Relaxed structures from a DFT study of these cases:
- an O vacancy with added N near the interface of amorphous Al2O3 on bixbyite In2O3(001)
- an O vacancy near the interface of amorphous Al2O3 on bixbyite In2O3(001)

They can include metastable forms and reference structures, such as a clean host or a free molecule. Learned potentials proposed many of the starting structures, and made any amorphous part.

A periodic cell (Al44In48NO137, charge +1), relaxed in HSE06:
230
Lattice="10.1571 0 0 0 10.1571 0 0 0 26.5713" pbc="T T T"
O 9.594 3.243 0.002
O 6.465 4.015 0.17
O 1.96 4.505 0.282
O 3.883 9.499 0.363
In 2.692 7.792 0.967
In 7.881 2.701 1.129
In 0.095 4.962 1.099
In 0.225 9.85 1.087
In 7.626 7.768 1.162
In 5.305 0.579 1.256
In 2.724 2.795 1.256
In 5.369 5.444 1.281
O 9.323 1.25 2.107
O 1.21 6.438 2.149
O 6.326 9.101 2.143
O 4.21 4.048 2.248
O 4.02 6.799 2.339
O 1.728 9.175 2.423
O 8.755 4.136 2.491
O 6.813 6.348 2.537
O 9.091 8.673 2.486
O 3.679 1.344 2.56
O 6.514 1.734 2.636
O 1.386 3.634 2.697
In 7.837 0.128 3.332
In 2.669 5.245 3.32
In 9.996 2.668 3.688
In 0.495 7.759 3.655
In 5.54 7.761 3.674
In 4.93 2.678 3.768
In 2.687 0.148 3.997
In 7.808 5.219 4.066
O 1.367 1.687 4.838
O 6.462 3.67 4.835
O 9.128 6.797 4.808
O 4.027 8.719 4.763
O 8.767 1.262 4.876
O 3.673 4.128 4.915
O 1.746 6.349 4.884
O 6.812 9.182 4.863
O 6.341 6.429 5.241
O 1.276 9.098 5.213
O 4.124 1.323 5.285
O 9.221 4.021 5.263
In 0.177 0.48 6.22
In 2.706 2.687 6.221
In 7.8 2.68 6.227
In 5.241 4.885 6.233
In 0.179 5.57 6.214
In 2.695 7.762 6.209
In 7.778 7.766 6.206
In 5.253 9.952 6.207
O 6.371 1.337 7.192
O 1.283 4.027 7.205
O 4.119 6.421 7.191
O 9.208 9.104 7.182
O 3.675 9.178 7.544
O 1.738 1.261 7.585
O 9.136 1.705 7.645
O 6.817 4.099 7.561
O 8.756 6.344 7.553
O 1.362 6.795 7.644
O 6.441 8.735 7.629
O 4.048 3.646 7.666
In 7.785 0.144 8.401
In 2.7 5.212 8.405
In 4.899 7.761 8.731
In 9.976 7.764 8.74
In 0.52 2.674 8.754
In 5.593 2.669 8.753
In 2.722 0.141 9.089
In 7.797 5.215 9.076
O 6.439 6.785 9.839
O 4.055 1.692 9.895
O 9.134 3.635 9.875
O 3.66 6.334 9.936
O 1.357 8.736 9.883
O 8.757 9.189 9.941
O 6.822 1.245 9.963
O 1.74 4.092 9.974
O 1.29 1.328 10.349
O 6.387 4.019 10.294
O 9.222 6.411 10.317
O 4.137 9.105 10.314
In 5.249 5.533 11.229
In 2.703 7.767 11.245
In 5.249 0.49 11.313
In 2.717 2.637 11.311
In 7.785 2.688 11.287
In 0.17 4.852 11.267
In 7.775 7.756 11.251
In 0.168 9.97 11.29
O 4.144 3.978 12.194
O 1.247 6.396 12.328
O 6.354 9.085 12.292
O 9.237 1.366 12.358
O 8.775 4.114 12.625
O 6.831 6.304 12.566
O 4.039 6.807 12.622
O 9.139 8.76 12.647
O 3.716 1.2 12.726
O 6.465 1.77 12.702
O 1.391 3.62 12.739
O 1.74 9.116 12.664
In 7.771 0.127 13.392
In 2.733 5.247 13.365
In 5.585 7.59 13.797
In 0.451 7.712 13.81
In 4.81 2.675 13.893
In 9.986 2.775 13.87
In 7.887 5.28 14.143
In 2.786 10.02 14.206
O 3.887 4.391 14.836
O 8.899 7.016 14.812
O 4.325 8.863 14.958
O 6.961 9.017 15.026
O 6.663 3.565 15.065
O 8.675 1.135 15.178
O 1.008 1.508 15.152
O 2.074 6.351 15.224
O 5.695 1.254 15.314
O 9.313 4.17 15.336
O 6.204 6.174 15.259
N 2.561 1.51 15.45
O 1.123 8.937 15.441
Al 7.225 2.026 15.768
Al 5.53 9.769 15.834
Al 8.055 8.018 15.995
Al 0.022 0.162 16.137
Al 5.991 4.743 16.233
Al 3.023 5.004 16.284
O 1.53 4.013 16.48
Al 10.114 4.833 16.748
Al 1.634 7.341 16.682
Al 1.76 2.289 16.88
O 9.147 9.075 16.936
O 4.6 4.111 17.137
O 0.042 6.561 17.196
O 7.447 4.864 17.391
O 7.096 7.594 17.398
O 7.284 2.052 17.537
O 0.589 1.117 17.585
O 2.836 6.19 17.631
O 5.634 9.825 17.555
O 1.434 8.528 18.05
O 9.727 3.948 18.336
Al 7.961 3.447 18.429
Al 7.592 6.291 18.436
Al 9.839 8.155 18.406
O 2.439 2.821 18.49
Al 4.178 3.243 18.597
Al 5.862 8.275 18.642
Al 6.482 0.815 18.714
O 4.137 8.016 19.007
Al 0.729 0.718 19.326
O 4.966 1.795 19.345
Al 1.058 3.638 19.401
Al 3.324 6.246 19.417
O 6.204 6.597 19.415
Al 2.594 8.741 19.37
O 8.895 6.955 19.48
O 6.778 9.431 19.645
O 9.707 9.555 19.633
O 6.892 3.924 19.719
O 4.263 4.598 19.685
O 2.436 0.292 19.777
O 7.692 1.474 20.017
O 0.291 2.224 20.195
O 1.85 4.943 20.236
O 2.102 7.362 20.326
Al 5.935 5.343 20.631
Al 8.209 9.864 20.688
Al 3.93 1.037 20.792
Al 6.504 2.594 20.936
O 4.288 6.289 21.238
Al 8.572 6.807 21.29
O 3.103 2.511 21.514
Al 3.709 4.271 21.454
Al 9.286 2.298 21.613
O 5.538 1.263 21.737
O 7.315 5.694 21.743
Al 1.666 6.2 21.667
O 5.457 3.969 21.806
O 7.895 8.396 21.818
O 3.74 9.53 21.785
O 9.172 0.566 22.029
O 10.059 6.146 22.029
O 7.773 2.978 22.112
Al 3.995 7.749 22.218
O 0.162 3.425 22.524
O 2.49 4.704 22.681
Al 1.839 2.887 22.833
O 1.496 1.001 22.948
O 2.409 7.381 22.885
Al 6.954 4.263 23.111
Al 2.939 0.027 23.219
Al 0.014 0.104 23.419
Al 9.978 4.987 23.431
Al 6.946 8.33 23.366
Al 5.736 1.221 23.49
O 5.229 7.768 23.503
O 0.126 8.603 23.973
O 6.911 10.059 23.99
O 4.116 0.954 24.13
O 6.173 2.762 24.176
O 8.446 4.712 24.181
O 6.141 5.424 24.184
O 7.963 7.424 24.454
O 1.667 3.178 24.608
O 0.883 5.897 24.58
Al 1.774 7.733 24.568
O 2.51 9.383 24.672
O 9.505 1.085 24.792
Al 4.844 6.375 24.917
Al 2.339 4.891 25.184
O 4.119 4.608 25.304
Al 7.507 5.849 25.266
Al 7.941 0.378 25.39
Al 9.466 7.813 25.417
O 3.152 6.835 25.479
Al 0.486 2.279 25.595
Al 5.276 3.29 25.595
Al 3.242 0.5 25.769
O 6.041 6.739 26.309
O 0.899 8.103 26.342
O 8.631 9.181 26.332
O 4.23 2.025 26.447
O 1.604 1.196 26.547
O 6.955 1.189 26.532
O 8.808 6.373 26.553

A periodic cell (Al44In48NO137, net moment 1 μB), relaxed in HSE06:
230
Lattice="10.1571 0 0 0 10.1571 0 0 0 26.5713" pbc="T T T"
O 6.446 3.994 0.174
O 1.947 4.493 0.26
O 3.872 9.49 0.362
In 2.68 7.782 0.956
In 7.87 2.69 1.125
In 0.087 4.951 1.089
In 0.212 9.841 1.08
In 2.712 2.792 1.246
In 7.614 7.76 1.151
In 5.291 0.576 1.253
In 5.356 5.438 1.273
O 9.312 1.244 2.105
O 1.196 6.433 2.144
O 6.315 9.097 2.135
O 4.191 4.049 2.243
O 4.008 6.797 2.333
O 1.715 9.172 2.417
O 8.74 4.135 2.485
O 6.798 6.348 2.529
O 9.076 8.668 2.477
O 3.663 1.346 2.555
O 6.497 1.733 2.633
O 1.37 3.635 2.685
In 7.825 0.128 3.331
In 2.652 5.248 3.321
In 9.978 2.678 3.689
In 0.483 7.762 3.653
In 5.523 7.769 3.673
In 4.914 2.685 3.769
In 2.665 0.16 3.997
In 7.794 5.229 4.065
O 1.35 1.705 4.838
O 6.442 3.686 4.828
O 9.108 6.812 4.806
O 4.007 8.731 4.759
O 8.747 1.278 4.869
O 3.658 4.141 4.912
O 1.729 6.364 4.881
O 6.791 9.194 4.856
O 6.322 6.443 5.235
O 1.254 9.116 5.207
O 4.099 1.339 5.281
O 9.206 4.039 5.26
In 0.156 0.5 6.226
In 2.687 2.71 6.231
In 7.777 2.701 6.231
In 5.22 4.906 6.242
In 0.158 5.592 6.226
In 2.673 7.783 6.216
In 7.756 7.784 6.213
In 5.229 9.972 6.211
O 6.343 1.366 7.179
O 1.27 4.056 7.205
O 4.096 6.445 7.194
O 9.183 9.126 7.176
O 3.642 9.21 7.543
O 1.716 1.288 7.585
O 9.119 1.732 7.638
O 6.798 4.13 7.555
O 8.734 6.369 7.554
O 1.335 6.825 7.644
O 6.409 8.759 7.621
O 4.027 3.673 7.672
In 7.756 0.172 8.402
In 2.682 5.251 8.432
In 4.861 7.8 8.75
In 0.499 2.71 8.763
In 5.572 2.708 8.772
In 9.953 7.794 8.763
In 2.678 0.171 9.107
In 7.769 5.253 9.089
O 6.414 6.83 9.83
O 6.791 1.292 9.934
O 4.017 1.736 9.92
O 9.116 3.674 9.865
O 1.329 8.768 9.897
O 8.729 9.22 9.929
O 1.709 4.136 9.976
O 3.63 6.398 9.952
O 6.369 4.072 10.294
O 9.192 6.442 10.324
O 4.087 9.159 10.314
O 1.252 1.37 10.35
In 5.195 0.538 11.32
In 2.679 2.689 11.337
In 7.783 2.718 11.273
In 0.139 4.891 11.298
In 5.242 5.611 11.262
In 2.683 7.835 11.308
In 7.729 7.802 11.269
In 0.125 10.01 11.311
O 4.133 4.046 12.159
O 6.296 9.143 12.223
O 1.228 6.444 12.349
O 9.168 1.379 12.371
O 6.423 1.818 12.625
O 8.747 4.132 12.629
O 6.799 6.373 12.591
O 9.094 8.784 12.633
O 1.349 3.66 12.734
O 4.025 6.858 12.66
O 1.691 9.212 12.678
O 3.631 1.313 12.815
In 7.669 0.131 13.431
In 2.726 5.275 13.377
In 4.919 2.747 13.827
In 0.397 7.769 13.795
In 9.978 2.744 13.901
In 5.528 7.712 13.902
In 7.87 5.319 14.145
In 2.594 0.084 14.307
O 3.784 4.221 14.805
O 8.901 7.011 14.845
O 6.943 8.973 14.906
O 4.179 8.955 14.961
O 1.002 1.432 15.077
O 6.702 3.563 15.082
O 8.641 1.111 15.198
O 5.777 1.244 15.186
O 6.115 6.126 15.241
O 2.139 6.287 15.246
O 9.327 4.178 15.321
O 1.102 8.908 15.445
Al 7.228 1.996 15.786
Al 4.889 0.005 16.033
Al 7.992 8.078 15.951
Al 10.124 0.18 16.082
N 3.363 1.104 16.233
Al 6.026 4.73 16.257
Al 3.042 4.935 16.278
O 1.574 3.892 16.416
Al 1.862 2.127 16.72
Al 0.026 4.782 16.718
Al 1.663 7.3 16.664
O 9.131 9.066 16.92
O 4.617 4.092 17.114
O 0.093 6.511 17.187
O 7.457 4.86 17.397
O 7.081 7.58 17.365
O 0.632 1.067 17.529
O 7.286 2.051 17.554
O 2.842 6.121 17.638
O 5.637 9.846 17.57
O 1.46 8.491 18.03
O 9.748 3.934 18.313
Al 7.987 3.455 18.415
Al 7.605 6.301 18.408
Al 9.857 8.14 18.356
O 2.425 2.789 18.466
Al 4.153 3.184 18.549
Al 5.872 8.274 18.592
Al 6.506 0.797 18.718
O 4.151 7.987 18.978
Al 0.762 0.702 19.271
O 4.998 1.794 19.37
Al 1.081 3.595 19.355
Al 3.356 6.21 19.394
O 6.221 6.58 19.404
Al 2.606 8.706 19.351
O 8.909 6.948 19.454
O 6.812 9.399 19.622
O 9.738 9.537 19.605
O 6.932 3.899 19.727
O 4.283 4.55 19.652
O 2.458 0.257 19.765
O 7.713 1.44 20.038
O 0.295 2.191 20.162
O 1.875 4.883 20.248
O 2.126 7.323 20.312
Al 5.946 5.305 20.599
Al 8.24 9.829 20.662
Al 3.933 1.012 20.775
Al 6.492 2.563 20.921
O 4.293 6.253 21.212
Al 8.572 6.779 21.258
Al 3.693 4.238 21.413
O 3.101 2.475 21.51
Al 9.265 2.263 21.562
Al 1.673 6.161 21.642
O 5.534 1.229 21.738
O 7.315 5.671 21.736
O 5.452 3.943 21.79
O 7.908 8.367 21.804
O 3.743 9.498 21.781
O 9.182 0.534 22.017
O 10.062 6.118 22.003
O 7.761 2.941 22.112
Al 3.993 7.715 22.19
O 0.15 3.389 22.495
O 2.496 4.671 22.682
Al 1.828 2.86 22.811
O 2.412 7.347 22.871
O 1.502 0.976 22.952
Al 6.948 4.241 23.088
Al 2.946 0.002 23.21
Al 6.947 8.305 23.342
Al 0.015 0.086 23.407
Al 9.975 4.956 23.401
Al 5.736 1.199 23.483
O 5.231 7.735 23.481
O 0.127 8.584 23.966
O 6.906 10.032 23.983
O 4.118 0.928 24.132
O 6.169 2.738 24.176
O 8.446 4.693 24.166
O 6.139 5.394 24.181
O 7.96 7.407 24.445
Al 1.772 7.708 24.548
O 1.648 3.159 24.591
O 0.874 5.877 24.56
O 2.511 9.357 24.664
O 9.498 1.063 24.786
Al 4.839 6.355 24.898
Al 2.328 4.865 25.153
Al 7.508 5.832 25.247
O 4.109 4.59 25.292
Al 7.933 0.358 25.381
Al 9.464 7.795 25.406
O 3.149 6.82 25.468
Al 0.473 2.262 25.582
Al 5.267 3.277 25.585
Al 3.233 0.483 25.758
O 6.034 6.723 26.297
O 0.891 8.087 26.336
O 8.625 9.162 26.323
O 4.218 2.014 26.441
O 1.594 1.181 26.536
O 6.953 1.167 26.532
O 8.801 6.357 26.544
O 9.585 3.226 26.568

A periodic cell (Al44In48NO137, net moment 1 μB), relaxed in HSE06:
230
Lattice="10.1571 0 0 0 10.1571 0 0 0 26.5713" pbc="T T T"
O 6.444 3.989 0.171
O 1.943 4.489 0.256
O 3.868 9.483 0.362
In 2.678 7.774 0.946
In 7.869 2.686 1.117
In 0.083 4.95 1.075
In 7.607 7.753 1.142
In 0.209 9.83 1.072
In 5.287 0.572 1.248
In 2.709 2.787 1.238
In 5.348 5.434 1.261
O 9.312 1.238 2.101
O 1.191 6.426 2.142
O 6.312 9.092 2.131
O 4.189 4.045 2.239
O 4.004 6.794 2.329
O 1.713 9.167 2.415
O 8.74 4.131 2.48
O 6.791 6.342 2.523
O 9.072 8.661 2.474
O 3.663 1.344 2.553
O 6.495 1.73 2.631
O 1.373 3.629 2.684
In 7.825 0.126 3.322
In 2.649 5.245 3.313
In 0.483 7.761 3.645
In 9.977 2.675 3.679
In 5.519 7.767 3.663
In 4.915 2.685 3.761
In 2.663 0.159 3.989
In 7.795 5.229 4.055
O 1.351 1.706 4.835
O 6.443 3.689 4.824
O 9.109 6.812 4.802
O 4.009 8.733 4.755
O 8.746 1.278 4.866
O 3.66 4.145 4.91
O 1.732 6.365 4.878
O 6.791 9.196 4.851
O 6.323 6.446 5.231
O 1.254 9.116 5.206
O 4.1 1.343 5.276
O 9.208 4.041 5.256
In 0.158 0.505 6.218
In 2.69 2.714 6.222
In 7.78 2.706 6.223
In 5.223 4.91 6.234
In 0.161 5.594 6.217
In 2.675 7.787 6.21
In 7.758 7.789 6.202
In 5.232 9.978 6.2
O 6.343 1.375 7.177
O 1.276 4.061 7.202
O 4.101 6.451 7.197
O 9.184 9.132 7.169
O 8.737 6.376 7.549
O 3.647 9.216 7.538
O 1.721 1.296 7.581
O 9.123 1.739 7.634
O 6.804 4.139 7.553
O 1.34 6.825 7.641
O 6.413 8.767 7.613
O 4.032 3.679 7.671
In 7.756 0.183 8.389
In 2.689 5.258 8.426
In 4.868 7.813 8.74
In 9.952 7.798 8.748
In 0.505 2.72 8.754
In 5.584 2.727 8.77
In 2.685 0.184 9.098
In 7.774 5.267 9.085
O 6.419 6.852 9.829
O 6.806 1.309 9.93
O 4.027 1.754 9.926
O 9.127 3.686 9.861
O 1.33 8.779 9.868
O 8.723 9.23 9.92
O 1.717 4.151 9.975
O 3.643 6.404 9.96
O 1.262 1.385 10.347
O 6.38 4.093 10.297
O 9.197 6.456 10.324
O 4.093 9.175 10.307
In 5.21 0.559 11.307
In 2.691 2.716 11.331
In 7.801 2.742 11.273
In 0.144 4.901 11.296
In 5.261 5.642 11.274
In 2.685 7.833 11.275
In 7.727 7.819 11.271
In 0.11 10.024 11.274
O 4.145 4.082 12.156
O 6.29 9.174 12.235
O 1.242 6.447 12.345
O 9.194 1.396 12.382
O 6.432 1.848 12.611
O 8.767 4.144 12.636
O 6.801 6.401 12.593
O 9.093 8.803 12.619
O 1.672 9.201 12.609
O 1.362 3.669 12.734
O 4.03 6.928 12.697
O 3.637 1.34 12.831
In 7.68 0.166 13.433
In 2.742 5.3 13.384
In 4.951 2.784 13.829
In 0.38 7.768 13.775
In 10.033 2.747 13.927
In 5.516 7.802 13.936
In 7.868 5.33 14.134
In 2.555 0.055 14.187
O 3.749 4.195 14.794
O 8.918 6.996 14.844
O 7.001 8.977 14.876
O 4.153 9.209 15.03
O 1.209 1.445 15.12
O 6.712 3.619 15.084
O 8.748 1.178 15.187
O 5.867 1.273 15.161
O 6.096 6.181 15.225
O 2.193 6.332 15.249
O 9.331 4.154 15.336
O 1.098 8.953 15.38
Al 7.303 2.057 15.779
Al 8.021 8.084 15.948
Al 0.027 0.184 16.092
Al 4.86 0.236 16.143
Al 6.041 4.8 16.267
Al 3.066 4.956 16.284
O 1.577 3.933 16.433
Al 0.017 4.783 16.739
Al 1.672 7.268 16.7
N 3.683 1.59 16.772
Al 1.892 2.19 16.802
O 9.158 9.083 16.906
O 4.622 4.228 17.107
O 0.082 6.517 17.178
O 7.483 4.878 17.386
O 7.107 7.589 17.358
O 0.651 1.078 17.53
O 7.313 2.057 17.547
O 5.664 9.854 17.576
O 2.81 6.128 17.654
O 1.463 8.5 18.01
O 9.734 3.955 18.336
Al 4.114 3.036 18.372
Al 7.984 3.466 18.417
Al 7.624 6.313 18.41
Al 9.86 8.165 18.364
O 2.333 2.818 18.55
Al 5.876 8.27 18.582
Al 6.527 0.79 18.736
O 4.158 7.989 18.959
Al 0.776 0.729 19.282
Al 2.612 8.692 19.343
O 5.031 1.779 19.405
Al 1.03 3.618 19.415
Al 3.358 6.16 19.394
O 6.219 6.562 19.377
O 8.918 6.961 19.459
O 4.252 4.461 19.597
O 6.834 9.376 19.616
O 9.752 9.552 19.605
O 2.468 0.25 19.749
O 6.937 3.89 19.723
O 7.713 1.423 20.049
O 0.256 2.191 20.185
O 1.861 4.891 20.279
O 2.129 7.319 20.31
Al 5.923 5.269 20.558
Al 8.245 9.819 20.667
Al 3.942 0.995 20.775
Al 6.458 2.545 20.904
O 4.286 6.229 21.16
Al 8.559 6.766 21.261
Al 3.666 4.184 21.355
O 3.084 2.433 21.519
Al 9.236 2.247 21.579
Al 1.669 6.154 21.647
O 7.292 5.659 21.715
O 5.532 1.201 21.752
O 5.43 3.924 21.77
O 7.906 8.356 21.807
O 3.734 9.478 21.773
O 9.169 0.518 22.034
O 10.052 6.105 22.003
O 7.732 2.929 22.106
Al 3.989 7.691 22.157
O 0.138 3.37 22.511
O 2.505 4.642 22.677
Al 1.825 2.843 22.815
O 2.419 7.324 22.869
O 1.494 0.956 22.962
Al 6.925 4.237 23.065
Al 2.945 10.142 23.205
Al 6.937 8.294 23.337
Al 0.012 0.068 23.413
Al 9.964 4.942 23.398
Al 5.731 1.187 23.488
O 5.222 7.715 23.458
O 0.125 8.562 23.964
O 6.897 10.016 23.992
O 4.113 0.908 24.136
O 6.158 2.728 24.177
O 8.431 4.685 24.154
O 6.125 5.383 24.174
O 7.95 7.397 24.442
Al 1.771 7.693 24.542
O 1.651 3.138 24.598
O 0.871 5.859 24.555
O 2.505 9.342 24.662
O 9.494 1.044 24.793
Al 4.829 6.349 24.887
Al 2.324 4.844 25.143
Al 7.498 5.819 25.237
O 4.105 4.586 25.303
Al 7.926 0.344 25.381
Al 9.458 7.78 25.401
O 3.145 6.816 25.468
Al 0.469 2.247 25.58
Al 5.263 3.271 25.581
Al 3.228 0.47 25.752
O 6.027 6.718 26.288
O 0.883 8.074 26.337
O 8.62 9.147 26.321
O 4.215 2.006 26.44
O 1.589 1.168 26.539
O 6.952 1.156 26.535
O 8.794 6.344 26.538
O 9.583 3.217 26.564

A periodic cell (Al44In48NO137, charge -1), relaxed in HSE06:
230
Lattice="10.1571 0 0 0 10.1571 0 0 0 26.5713" pbc="T T T"
O 9.555 3.172 0.007
O 6.467 3.946 0.207
O 1.925 4.473 0.179
O 3.852 9.432 0.357
In 2.648 7.726 0.933
In 0.089 4.917 1.048
In 0.199 9.8 1.095
In 7.859 2.65 1.159
In 2.703 2.794 1.208
In 5.321 5.396 1.236
In 7.598 7.718 1.155
In 5.258 0.533 1.27
O 9.296 1.208 2.121
O 1.178 6.399 2.134
O 6.301 9.062 2.137
O 4.173 4.017 2.242
O 3.987 6.762 2.311
O 1.703 9.129 2.422
O 3.637 1.324 2.55
O 8.742 4.117 2.489
O 6.767 6.308 2.52
O 9.06 8.63 2.481
O 6.474 1.693 2.648
O 1.359 3.613 2.655
In 7.812 0.098 3.346
In 2.635 5.222 3.32
In 9.972 2.666 3.691
In 0.475 7.732 3.658
In 5.503 7.737 3.669
In 4.893 2.663 3.773
In 2.647 0.141 3.997
In 7.782 5.21 4.061
O 1.338 1.697 4.84
O 6.427 3.67 4.826
O 9.094 6.795 4.811
O 3.993 8.71 4.751
O 8.736 1.265 4.873
O 3.641 4.125 4.911
O 1.718 6.347 4.881
O 6.774 9.169 4.858
O 6.311 6.426 5.233
O 1.24 9.104 5.21
O 4.078 1.321 5.282
O 9.197 4.027 5.262
In 0.144 0.494 6.238
In 2.671 2.7 6.246
In 7.766 2.693 6.238
In 5.208 4.897 6.247
In 0.142 5.581 6.243
In 2.662 7.774 6.227
In 7.744 7.771 6.225
In 5.215 9.957 6.218
O 6.332 1.357 7.171
O 1.257 4.05 7.221
O 4.088 6.441 7.2
O 9.171 9.119 7.178
O 3.629 9.205 7.542
O 1.698 1.284 7.592
O 9.109 1.731 7.644
O 6.794 4.13 7.558
O 8.723 6.363 7.564
O 1.323 6.819 7.649
O 6.398 8.751 7.624
O 4.017 3.674 7.665
In 7.744 0.171 8.416
In 2.675 5.25 8.45
In 0.476 2.709 8.793
In 5.566 2.711 8.775
In 4.857 7.798 8.773
In 9.945 7.795 8.784
In 2.67 0.18 9.121
In 7.758 5.258 9.116
O 6.412 6.835 9.85
O 6.786 1.31 9.925
O 3.999 1.756 9.894
O 9.097 3.679 9.897
O 1.324 8.776 9.902
O 8.724 9.223 9.932
O 1.695 4.138 9.989
O 3.629 6.395 9.966
O 6.342 4.083 10.295
O 9.195 6.444 10.337
O 4.085 9.173 10.305
O 1.239 1.381 10.369
In 5.183 0.576 11.329
In 7.738 2.741 11.317
In 0.148 4.901 11.33
In 5.239 5.598 11.313
In 7.725 7.818 11.302
In 2.69 7.851 11.317
In 0.111 10.02 11.336
In 2.691 2.713 11.359
O 4.088 4.068 12.228
O 6.291 9.172 12.209
O 9.132 1.389 12.382
O 1.262 6.448 12.35
O 6.34 1.878 12.622
O 6.818 6.358 12.596
O 9.108 8.784 12.64
O 3.612 1.295 12.744
O 8.773 4.133 12.66
O 4.046 6.907 12.675
O 1.701 9.22 12.686
O 1.372 3.683 12.792
In 2.773 5.308 13.425
In 7.603 0.201 13.468
In 0.422 7.78 13.792
In 9.996 2.726 13.916
In 5.551 7.741 13.916
In 4.757 2.594 14.101
In 7.899 5.302 14.171
In 2.628 0.112 14.303
O 7.083 8.866 14.797
O 4.085 4.539 14.896
O 9.023 6.922 14.893
O 1.044 1.424 15.05
O 4.243 9.024 15.002
O 6.099 1.091 15.08
O 6.682 3.547 15.091
O 8.749 1.132 15.219
O 6.266 6.218 15.274
O 2.118 6.306 15.257
O 9.327 4.109 15.398
O 1.156 8.908 15.454
Al 7.36 2.047 15.793
N 3.558 1.491 15.851
Al 8.034 8.009 15.914
Al 4.879 0.211 15.976
Al 0.016 0.185 16.074
Al 5.9 4.749 16.134
Al 3.103 5.026 16.326
O 1.66 3.944 16.407
Al 1.993 2.141 16.612
Al 0.087 4.796 16.729
Al 1.704 7.375 16.651
O 9.154 9.043 16.883
O 4.629 4.154 17.208
O 0.185 6.519 17.251
O 7.413 4.901 17.352
O 7.047 7.671 17.354
O 0.729 1.082 17.489
O 5.624 10.031 17.523
O 7.36 2.103 17.565
O 3.038 6.289 17.611
O 1.435 8.555 18.023
O 9.782 3.981 18.346
Al 9.833 8.117 18.319
Al 7.997 3.559 18.382
Al 7.42 6.321 18.364
Al 5.865 8.479 18.446
O 2.432 2.81 18.492
Al 4.142 3.229 18.595
Al 6.539 0.895 18.707
O 4.202 8.236 18.961
Al 0.761 0.699 19.226
O 5.92 6.49 19.234
Al 3.833 6.423 19.301
Al 2.584 8.736 19.317
O 5.016 1.843 19.407
Al 1.088 3.569 19.421
O 8.747 6.958 19.41
O 6.831 9.447 19.555
O 9.728 9.524 19.592
O 6.918 3.921 19.715
O 4.201 4.576 19.73
O 2.442 0.266 19.783
O 7.708 1.454 20.069
O 0.267 2.155 20.158
O 2.23 7.242 20.155
O 1.797 4.697 20.587
Al 5.897 5.276 20.61
Al 8.228 9.855 20.642
Al 3.93 1 20.778
Al 6.475 2.567 20.918
O 4.39 6.345 21.212
Al 8.504 6.811 21.217
O 3.082 2.415 21.535
Al 3.607 4.2 21.474
Al 1.587 6.266 21.467
Al 9.265 2.262 21.569
O 5.535 1.211 21.748
O 7.26 5.71 21.691
O 5.428 3.926 21.795
O 7.851 8.393 21.782
O 3.73 9.484 21.79
O 10.01 6.165 21.936
O 9.155 0.531 22.026
O 7.759 2.968 22.102
Al 3.994 7.72 22.221
O 0.171 3.379 22.527
O 2.361 7.296 22.772
Al 1.847 2.801 22.879
O 1.468 0.93 22.953
O 2.722 4.487 23.01
Al 6.905 4.222 23.087
Al 2.924 10.149 23.203
Al 9.947 4.969 23.343
Al 6.917 8.312 23.34
Al 10.14 0.056 23.406
Al 5.708 1.186 23.491
O 5.208 7.748 23.525
O 0.11 8.548 23.948
O 6.879 10.025 23.997
O 4.089 0.906 24.14
O 8.42 4.71 24.12
O 6.15 2.723 24.187
O 6.112 5.39 24.165
O 7.943 7.412 24.426
O 0.871 5.834 24.492
Al 1.75 7.638 24.494
O 2.505 9.294 24.631
O 1.644 3.013 24.654
O 9.466 1.012 24.796
Al 4.832 6.337 24.919
Al 2.374 4.757 25.015
Al 7.497 5.836 25.218
Al 7.902 0.327 25.398
O 3.139 6.786 25.389
Al 9.45 7.78 25.4
O 4.167 4.579 25.475
Al 0.439 2.188 25.615
Al 5.287 3.219 25.638
Al 3.203 0.422 25.758
O 6.046 6.708 26.294
O 0.877 8.043 26.317
O 8.607 9.132 26.333
O 6.92 1.139 26.544
O 4.204 1.955 26.45
O 8.792 6.333 26.517
O 1.562 1.099 26.562
